Relaxed structures: Fm-3m Al(111) on P63/mmc CuS(0001)

7 cells of Al(111) on 4 of CuS(0001), with [12-3] along [11-20]; the film is strained by +0.9% and +0.9% in the plane and −0.5% along its normal. The learned potential PET-MAD placed the film on the substrate, for up to three pairs of terminations. DFT then relaxed up to 6 Å on each side of the interface, with the rest of the substrate held and the rest of the film rigid, and the same atoms of each slab alone.

The interface (Al42Cu24S24), relaxed in r2SCAN+rVV10:
90
Lattice="7.5099 0 0 -3.755 6.5038 0 0 0 40.96" pbc="T T F"
Cu -0.025 2.156 6.71
Cu 3.73 2.156 6.71
Cu -1.903 5.407 6.71
Cu 1.852 5.407 6.71
S 1.853 3.238 6.909
S 5.609 3.238 6.909
S -0.024 6.49 6.909
S 3.731 6.49 6.909
S 3.732 0.001 9.095
S 7.487 0.001 9.095
S 1.854 3.253 9.095
S 5.609 3.253 9.095
Cu 1.853 1.084 9.783
Cu 5.608 1.084 9.783
Cu -0.024 4.336 9.783
Cu 3.731 4.336 9.783
S 1.878 1.084 12.09
S 5.632 1.084 12.09
Cu 0 2.168 12.09
Cu 3.755 2.168 12.09
S 0 4.336 12.09
S 3.755 4.336 12.09
Cu -1.877 5.42 12.09
Cu 1.878 5.42 12.09
Cu 1.878 1.084 14.414
Cu 5.632 1.084 14.414
Cu 0 4.336 14.414
Cu 3.755 4.336 14.414
S 0 0 15.109
S 3.755 0 15.109
S -1.878 3.252 15.109
S 1.877 3.252 15.109
S 3.753 0 17.214
S -1.875 3.251 17.215
S 1.878 3.251 17.206
S 3.755 6.502 17.215
Cu 0.008 2.17 17.881
Cu 3.748 2.175 17.875
Cu -1.879 5.42 17.861
Cu 1.872 5.412 17.873
S -1.878 5.414 20.096
S 0.048 2.197 20.162
S 3.693 2.187 20.154
S 1.883 5.343 20.152
Cu 5.627 1.073 20.383
Cu 3.856 4.372 21.05
Cu 1.867 0.972 21.052
Cu -0.092 4.39 21.055
Al 0.53 2.376 22.571
Al 3.308 2.511 22.566
Al 1.804 4.855 22.554
Al -1.775 3.828 22.825
Al -3.307 6.119 22.823
Al -0.557 6.293 22.816
Al 5.633 1.075 22.969
Al 2.395 1.702 25.097
Al 0.252 3.581 25.097
Al 2.945 4.498 25.092
Al -1.89 5.424 25.108
Al -0.256 0.816 25.182
Al 5.038 2.641 25.177
Al 0.81 6.322 25.187
Al 1.322 0.471 27.451
Al 4.005 1.401 27.451
Al -0.823 2.33 27.451
Al 1.859 3.259 27.451
Al 4.541 4.188 27.451
Al -0.287 5.117 27.451
Al 2.395 6.046 27.451
Al 2.932 0.162 29.735
Al 5.614 1.091 29.735
Al 0.786 2.02 29.735
Al 3.468 2.949 29.735
Al -1.36 3.878 29.735
Al 1.322 4.807 29.735
Al 4.005 5.737 29.735
Al -0.283 0.777 32.016
Al 2.399 1.706 32.016
Al 5.081 2.635 32.016
Al 0.254 3.564 32.016
Al 2.936 4.493 32.016
Al -1.892 5.422 32.016
Al 0.79 6.351 32.016
Al 1.325 0.461 34.322
Al 4.007 1.39 34.322
Al -0.821 2.319 34.322
Al 1.861 3.248 34.322
Al 4.543 4.177 34.322
Al -0.284 5.106 34.322
Al 2.398 6.035 34.322

The strained slab of Fm-3m Al(111) alone (Al42), relaxed in r2SCAN+rVV10:
42
Lattice="7.5099 0 0 -3.755 6.5038 0 0 0 25.6" pbc="T T F"
Al 2.973 0.136 7.026
Al 5.655 1.065 7.026
Al 0.827 1.994 7.026
Al 3.509 2.924 7.026
Al -1.318 3.853 7.026
Al 1.364 4.782 7.026
Al 4.046 5.711 7.026
Al -0.267 0.758 9.348
Al 2.415 1.687 9.348
Al 5.098 2.616 9.348
Al 0.27 3.546 9.348
Al 2.952 4.475 9.348
Al -1.876 5.404 9.348
Al 0.806 6.333 9.348
Al 1.339 0.455 11.658
Al 4.021 1.384 11.658
Al -0.807 2.313 11.658
Al 1.875 3.242 11.658
Al 4.558 4.171 11.658
Al -0.27 5.101 11.658
Al 2.412 6.03 11.658
Al 2.948 0.145 13.943
Al 5.63 1.075 13.943
Al 0.802 2.004 13.943
Al 3.485 2.933 13.943
Al -1.343 3.862 13.943
Al 1.339 4.791 13.943
Al 4.021 5.72 13.943
Al -0.266 0.76 16.223
Al 2.416 1.689 16.223
Al 5.098 2.619 16.223
Al 0.27 3.548 16.223
Al 2.952 4.477 16.223
Al -1.876 5.406 16.223
Al 0.806 6.335 16.223
Al 1.341 0.444 18.529
Al 4.024 1.373 18.529
Al -0.804 2.302 18.529
Al 1.878 3.232 18.529
Al 4.56 4.161 18.529
Al -0.268 5.09 18.529
Al 2.414 6.019 18.529
